Relaxed point defects in Cr2Ta2O11 (R-3m)

Each is one defect in a periodic cell, named by the atoms that it adds and removes. Nearby atoms may have rearranged, and its site needn't be the most stable one. Unless it was free, the lattice is the bulk crystal's, which may come from another functional.

Cr in place of one O atom (Cr9O43Ta8, charge +5, atomic moments summing to 2.7 μB), loosely relaxed in r2SCAN+rVV10:
60
Lattice="-5.5271 -3.1911 7.9313 0 6.3821 7.9313 -5.5271 3.1911 -7.9313" pbc="T T T"
Ta -5.473 3.036 -4.892
O -6.851 3.794 -3.829
O -4.272 5.57 -1.773
O -1.484 0.799 -1.731
O -2.813 3.101 -1.74
O -4.147 0.801 -1.617
O -8.404 3.105 -1.558
O -9.719 0.775 -1.382
Cr -5.573 6.468 -1.326
Cr -2.793 1.586 -1.169
Cr -8.245 1.454 -1.072
O -5.624 3.338 -0.596
O -5.687 6.398 0.232
O -7.981 1.443 0.469
O -2.672 1.613 0.538
Cr -5.802 3.262 0.956
O -5.246 1.608 1.508
O -7.216 3.866 1.585
O -4.228 3.823 1.8
O -6.862 8.653 1.784
Cr -3.5 2.222 1.976
O -1.845 3.37 2.478
Ta -5.535 0.053 2.901
Ta -8.327 4.869 2.931
Ta -2.656 5.136 2.877
O -3.811 1.333 3.533
O -6.761 5.502 3.803
O -9.545 0.736 3.89
O -6.749 1.089 3.901
O -5.252 7.793 3.944
O -8.379 3.326 4.066
O -3.966 5.306 4.154
O -5.316 -1.22 4.282
Ta -8.268 1.683 4.915
Ta -5.496 6.208 4.987
Ta -2.685 1.359 5.218
O -1.503 2.656 5.881
O -4.252 2.3 5.984
O -6.992 7.131 6.05
O -10.987 4.851 6.097
O -6.977 2.352 6.346
O -5.579 4.698 6.278
Cr -5.545 3.089 6.75
O -8.13 4.986 7.471
O -2.772 4.914 7.559
O -5.985 0.207 7.962
O -5.402 3.047 8.306
Cr -8.239 4.851 9.018
Cr -2.729 4.762 9.116
O -8.35 3.163 9.389
Cr -5.793 -0.105 9.479
O -2.792 3.134 9.49
O -9.607 5.566 9.511
O -5.51 -1.697 9.652
O -6.884 5.508 9.795
O -4.046 5.565 9.792
O -4.582 0.832 10.056
O -6.76 2.684 11.709
O -3.982 2.748 11.929
Ta -5.394 3.383 12.949

Cr in place of one O atom (Cr9O43Ta8, charge +7, atomic moments summing to 0.9 μB), loosely relaxed in r2SCAN+rVV10:
60
Lattice="-5.5271 -3.1911 7.9313 0 6.3821 7.9313 -5.5271 3.1911 -7.9313" pbc="T T T"
Ta -5.507 3.175 -4.971
O -4.204 4.092 -3.957
O -5.713 1.823 -3.695
O -5.634 7.856 -1.898
O -8.495 2.932 -1.818
O -6.845 5.366 -1.815
O -2.749 3.11 -1.68
O -1.484 0.814 -1.642
O -4.103 0.87 -1.639
O -4.094 5.609 -1.641
O -9.768 0.602 -1.477
O -6.951 0.724 -1.541
Cr -5.512 6.335 -1.231
Cr -2.776 1.61 -1.125
Cr -8.373 1.378 -1.031
O -5.155 3.343 -0.21
O -5.582 6.437 0.322
O -8.339 1.578 0.512
O -2.778 1.522 0.759
Cr -5.498 3.087 1.291
O -5.677 1.481 1.504
O -6.79 3.987 1.723
O -4.152 8.641 1.845
Cr -2.774 2.005 2.303
O -3.979 3.438 2.294
O -1.605 3.483 2.257
Ta -8.298 4.893 2.834
Ta -2.803 5.146 2.814
Ta -5.557 -0.078 2.959
O -3.915 1.153 3.494
O -1.581 1.275 3.553
O -8.293 3.298 3.916
O -6.945 5.725 3.88
O -4.185 5.754 3.875
O -6.826 0.897 3.977
O -5.396 -1.415 4.248
Ta -8.272 1.74 4.886
Ta -5.642 6.43 4.982
Ta -2.762 1.349 5.262
O -4.129 2.465 5.874
O -6.88 2.46 6.229
O -5.522 4.827 6.189
Cr -5.495 3.234 6.658
O -2.749 4.974 7.523
O -8.296 5.077 7.551
O -5.9 0.192 7.701
O -5.358 3.154 8.208
Cr -8.316 4.805 9.078
Cr -2.766 4.772 9.073
Cr -5.596 -0.049 9.212
O -8.332 3.078 9.259
O -5.427 -1.655 9.446
O -2.717 3.13 9.393
O -4.288 0.82 9.656
O -4.152 5.48 9.707
O -6.949 5.408 9.795
O -1.442 5.562 9.75
O -4.141 2.541 11.786
O -6.941 2.582 11.77
Ta -5.462 3.176 12.908

Cr in place of one Ta atom (Cr9O44Ta7, charge +1), loosely relaxed in r2SCAN+rVV10:
60
Lattice="-5.5271 -3.1911 7.9313 0 6.3821 7.9313 -5.5271 3.1911 -7.9313" pbc="T T T"
O -6.826 2.441 -6.046
Cr -5.546 3.174 -4.717
O -5.519 1.709 -3.963
O -6.806 3.934 -3.962
O -4.243 3.932 -3.974
O -9.634 0.821 -1.769
O -1.412 0.812 -1.758
O -6.884 5.572 -1.752
O -5.531 7.942 -1.763
O -6.906 0.825 -1.74
O -4.143 0.826 -1.749
O -8.273 3.184 -1.736
O -2.794 3.178 -1.747
O -4.171 5.564 -1.75
Cr -8.282 1.603 -1.2
Cr -2.764 1.6 -1.202
Cr -5.524 6.378 -1.206
O -5.521 3.196 -0.472
O -8.301 1.588 0.37
O -2.752 1.589 0.368
O -5.527 6.394 0.365
Cr -5.526 3.191 1.099
O -5.514 1.613 1.638
O -6.885 3.989 1.643
O -4.165 3.976 1.653
Ta -5.529 -0.023 2.851
Ta -8.311 4.796 2.853
Ta -2.742 4.8 2.856
O -6.906 0.809 3.941
O -4.14 0.803 3.942
O -8.278 3.189 3.945
O -6.901 5.585 3.948
O -2.78 3.183 3.952
O -4.161 5.57 3.957
Ta -8.239 1.624 4.978
Ta -2.851 1.648 5.013
Ta -5.524 6.271 5.022
O -6.907 2.392 6.274
O -4.177 2.386 6.286
O -5.554 4.764 6.298
Cr -5.548 3.175 6.832
O -5.534 -0.219 7.584
O -8.489 4.89 7.582
O -2.547 4.91 7.592
O -5.551 3.166 8.395
Cr -5.527 -0.141 9.157
Cr -8.418 4.86 9.155
Cr -2.617 4.87 9.163
O -6.891 0.727 9.639
O -4.161 0.732 9.628
O -8.351 3.247 9.641
O -2.682 3.259 9.632
O -6.976 5.602 9.624
O -4.047 5.616 9.632
O -5.517 -1.646 9.803
O -9.718 5.627 9.799
O -6.913 2.393 11.85
O -4.144 2.395 11.835
O -5.527 4.788 11.835
Ta -5.523 3.195 12.87

Ta in place of one O atom (Cr8O43Ta9, charge +5, atomic moments summing to 1.6 μB), loosely relaxed in r2SCAN+rVV10:
60
Lattice="-5.5271 -3.1911 7.9313 0 6.3821 7.9313 -5.5271 3.1911 -7.9313" pbc="T T T"
Ta -5.468 3.223 -5.322
O -5.759 1.632 -4.001
O -6.995 3.76 -4.001
O -4.47 3.801 -3.464
Ta -6.099 2.86 -2.471
O -6.832 1.068 -1.797
O -4.481 1.589 -1.801
O -8.013 3.129 -1.785
O -6.393 4.905 -1.811
O -9.829 0.712 -1.447
Cr -2.852 1.78 -1.176
Cr -5.412 6.213 -1.176
Cr -8.421 1.522 -0.998
O -2.905 1.623 0.379
O -5.573 6.234 0.38
O -8.168 1.659 0.535
Cr -5.574 3.165 1.404
O -5.557 1.577 1.728
O -6.946 3.97 1.721
O -4.204 3.96 1.778
O -9.414 -0.728 1.891
O -3.971 -0.731 1.876
O -10.866 1.782 1.892
O -8.148 6.496 1.878
Ta -2.665 4.843 2.934
Ta -5.557 -0.145 3.023
Ta -8.431 4.83 3.024
O -7.143 0.63 3.78
O -8.547 3.065 3.774
O -2.603 3.222 3.984
O -4.031 5.709 3.991
O -4.303 0.935 4.06
O -6.86 5.371 4.054
O -5.478 -1.592 4.165
O -9.637 5.616 4.179
Ta -8.303 1.587 4.9
Ta -2.891 1.662 4.963
Ta -5.533 6.236 4.96
O -6.692 2.52 5.798
O -0.242 4.538 6.148
O -1.721 7.1 6.135
O -8.048 0.16 6.405
O -9.414 2.527 6.399
O -3.99 2.466 6.353
O -5.389 4.887 6.356
Cr -5.478 3.22 6.683
O -5.407 -0.059 7.514
O -8.283 4.915 7.513
O -2.91 4.698 7.595
O -5.765 3.053 8.204
Cr -5.504 0.126 9.065
Cr -8.167 4.745 9.065
Cr -2.707 4.817 9.136
O -1.219 5.673 9.375
O -6.965 0.776 9.47
O -8.33 3.155 9.476
O -4.234 1.068 9.569
O -6.715 5.38 9.56
O -6.795 2.448 11.764
Ta -5.603 3.145 13.102

Ta in place of one O atom (Cr8O43Ta9, charge +7), loosely relaxed in r2SCAN+rVV10:
60
Lattice="-5.5271 -3.1911 7.9313 0 6.3821 7.9313 -5.5271 3.1911 -7.9313" pbc="T T T"
Ta -5.655 3.514 -5.095
O -4.445 3.739 -3.646
O -6.608 1.43 -3.188
O -9.173 0.89 -2.13
O -1.521 0.86 -1.894
Cr -7.795 1.69 -1.937
O -8.073 3.256 -1.731
O -6.862 5.741 -1.736
O -4.135 5.778 -1.672
O -2.865 3.168 -1.48
O -5.554 8.162 -1.504
O -4.377 0.745 -1.375
Cr -2.76 1.572 -1.108
Cr -5.525 6.526 -1.096
O -7.009 0.971 -0.639
O -5.44 3.35 -0.445
Ta -5.448 0.06 0.18
O -2.544 1.448 0.437
O -5.556 6.396 0.46
Cr -5.53 3.271 1.108
O -5.438 1.509 1.525
O -6.963 3.898 1.584
O -4.249 4.047 1.767
O -6.865 8.626 1.933
O -9.585 -0.831 2.106
Ta -2.719 4.919 2.817
Ta -8.376 4.539 2.944
Ta -5.564 0.038 3.274
O -8.497 2.846 3.705
O -1.545 1.048 3.808
O -4.119 5.974 3.817
O -2.922 3.458 4.021
O -6.83 5.134 4.034
O -7.117 0.563 4.071
O -9.677 5.313 4.06
O -4.253 0.962 4.156
Ta -5.564 6.134 4.889
Ta -2.772 1.902 5.012
Ta -8.533 1.494 5.063
O -6.914 2.497 6.032
O -4.203 2.575 6.332
O -5.645 4.997 6.592
Cr -5.656 3.176 6.815
O -5.601 0.069 7.407
O -8.658 5.081 7.617
O -2.563 4.589 7.675
O -5.78 2.984 8.355
Cr -5.543 0.103 8.963
Cr -8.381 4.891 9.134
Cr -2.698 4.705 9.221
O -4.184 0.914 9.428
O -8.264 3.275 9.443
O -6.761 5.642 9.386
O -4.199 5.669 9.425
O -5.342 -1.514 9.542
O -6.945 0.767 9.583
O -2.843 3.232 9.887
O -6.854 2.458 11.793
O -5.312 4.725 11.855
Ta -5.489 3.095 12.879

Ta in place of one O atom (Cr8O43Ta9, charge +4, atomic moments summing to 0.9 μB), loosely relaxed in r2SCAN+rVV10:
60
Lattice="-5.5271 -3.1911 7.9313 0 6.3821 7.9313 -5.5271 3.1911 -7.9313" pbc="T T T"
Ta -5.493 3.209 -5.172
O -5.735 1.657 -3.864
O -6.961 3.766 -3.864
O -4.465 3.804 -3.334
Ta -6.057 2.884 -2.217
O -4.405 1.479 -1.779
O -6.452 5.024 -1.79
O -6.81 1.072 -1.692
O -8 3.144 -1.683
O -9.803 0.727 -1.627
Cr -2.791 1.738 -1.178
Cr -5.42 6.288 -1.181
Cr -8.456 1.502 -0.993
O -2.792 1.549 0.375
O -5.582 6.367 0.374
O -8.335 1.564 0.562
Cr -5.581 3.161 1.209
O -5.55 1.573 1.607
O -6.943 3.979 1.603
O -4.188 3.967 1.576
O -3.98 -0.733 1.839
O -8.155 6.493 1.847
O -9.431 -0.738 2.014
O -10.883 1.773 2.015
Ta -2.752 4.793 2.831
Ta -5.572 -0.05 2.961
Ta -8.356 4.771 2.963
O -7.131 0.67 3.799
O -8.505 3.055 3.792
O -2.678 3.19 3.929
O -4.095 5.658 3.937
O -5.521 -1.591 4.013
O -9.656 5.579 4.03
O -4.284 0.899 4.073
O -6.882 5.406 4.07
Ta -8.297 1.591 4.972
Ta -2.873 1.662 4.976
Ta -5.523 6.252 4.976
O -6.694 2.519 5.878
O -0.218 4.585 6.085
O -1.668 7.099 6.073
O -8.016 0.137 6.415
O -3.985 2.469 6.373
O -9.418 2.567 6.406
O -5.38 4.889 6.378
Cr -5.459 3.231 6.728
O -8.399 4.984 7.549
O -5.401 -0.191 7.551
O -2.836 4.738 7.589
O -5.712 3.083 8.258
Cr -5.491 0.063 9.094
Cr -8.217 4.787 9.093
Cr -2.695 4.825 9.142
O -6.944 0.766 9.458
O -4.207 1.009 9.533
O -8.328 3.178 9.465
O -6.755 5.433 9.521
O -1.221 5.673 9.495
O -6.875 2.401 11.708
Ta -5.601 3.148 12.927

Ta in place of one O atom (Cr8O43Ta9, charge +6, atomic moments summing to 0.9 μB), loosely relaxed in r2SCAN+rVV10:
60
Lattice="-5.5271 -3.1911 7.9313 0 6.3821 7.9313 -5.5271 3.1911 -7.9313" pbc="T T T"
Ta -5.706 3.356 -4.941
O -4.399 3.718 -3.606
O -6.429 1.621 -3.437
O -9.215 0.954 -2.334
Cr -7.831 1.79 -2.172
O -1.387 0.911 -1.771
O -7.983 3.324 -1.7
O -4.15 5.789 -1.701
O -2.812 3.2 -1.45
O -5.526 8.188 -1.481
O -4.204 0.749 -1.309
O -6.811 0.743 -1.138
Cr -5.527 6.544 -1.115
Cr -2.66 1.613 -1.018
O -5.474 3.421 -0.469
Ta -5.497 0.071 0.075
O -5.566 6.375 0.439
O -2.471 1.544 0.532
Cr -5.525 3.3 1.083
O -5.492 1.524 1.424
O -6.919 3.951 1.644
O -4.208 4.024 1.731
O -10.886 1.583 1.786
O -4.088 8.695 2.102
Ta -2.751 4.924 2.896
Ta -8.394 4.561 2.965
Ta -5.575 0.024 3.199
O -1.561 1.074 3.829
O -8.441 2.877 3.757
O -4.19 5.976 3.824
O -7.083 0.609 4.048
O -9.78 5.263 4.018
O -1.421 5.651 4.001
O -4.223 0.879 4.104
O -3.059 3.46 4.077
O -6.936 5.263 4.113
Ta -5.626 6.26 4.905
Ta -2.815 1.89 5.032
Ta -8.497 1.495 5.082
O -6.922 2.51 6.099
O -1.346 2.623 6.141
O -4.225 2.426 6.39
O -5.512 4.941 6.571
Cr -5.628 3.157 6.854
O -5.674 -0.058 7.558
O -2.621 4.52 7.633
O -8.675 5.016 7.617
O -5.756 3.008 8.399
Cr -5.549 -0.009 9.111
Cr -8.392 4.871 9.139
Cr -2.754 4.696 9.174
O -6.812 5.705 9.341
O -4.237 5.669 9.363
O -4.158 0.818 9.458
O -8.227 3.267 9.5
O -6.894 0.745 9.769
O -1.406 5.477 9.755
O -2.881 3.246 9.909
O -5.438 4.693 11.747
Ta -5.488 3.125 12.903

Ta in place of one Cr atom (Cr7O44Ta9, charge -1), relaxed in r2SCAN+rVV10:
60
Lattice="-5.5271 -3.1911 7.9313 0 6.3821 7.9313 -5.5271 3.1911 -7.9313" pbc="T T T"
Ta -5.519 3.221 -5.003
O -5.53 1.69 -3.876
O -7.029 0.717 -1.755
O -1.452 0.896 -1.825
O -6.895 5.745 -1.81
O -9.724 0.948 -1.653
O -8.226 3.2 -1.703
O -2.865 3.212 -1.65
O -4.151 0.778 -1.593
O -5.558 8.084 -1.484
Cr -8.296 1.628 -1.162
Cr -2.785 1.626 -1.151
Cr -5.527 6.462 -1.186
O -5.528 3.118 -0.761
O -8.232 1.64 0.417
O -2.676 1.601 0.421
O -5.508 6.224 0.378
Ta -5.627 3.331 0.977
O -7.224 4.234 1.419
O -4.096 4.223 1.628
O -5.585 1.655 1.855
Ta -5.526 0.051 2.917
Ta -2.796 4.785 2.928
Ta -8.239 4.783 2.964
O -6.761 5.592 3.848
O -9.628 0.87 3.883
O -1.352 0.928 3.911
O -8.011 3.132 3.892
O -2.969 3.189 3.941
O -4.11 0.683 4.017
O -4.033 5.742 4.017
O -6.88 0.622 4.127
O -9.541 5.478 4.227
Ta -8.261 1.599 4.985
Ta -2.764 1.612 4.977
Ta -5.5 6.426 5.002
O -9.7 2.568 6.064
O -5.535 4.737 6.178
O -6.904 2.388 6.306
O -4.175 2.374 6.264
Cr -5.526 3.19 6.793
O -8.296 4.756 7.51
O -5.42 0.135 7.554
O -2.738 4.683 7.554
O -5.504 3.254 8.364
Cr -5.548 -0.011 9.118
Cr -8.272 4.813 9.084
Cr -2.816 4.829 9.121
O -5.507 -1.633 9.512
O -4.151 5.739 9.492
O -6.955 0.706 9.612
O -9.68 5.524 9.633
O -6.956 5.692 9.577
O -8.114 3.285 9.696
O -1.422 5.562 9.682
O -2.98 3.35 9.836
O -4.313 0.78 9.881
O -5.455 4.647 11.691
O -6.792 2.218 11.911
Ta -5.505 3.195 12.861
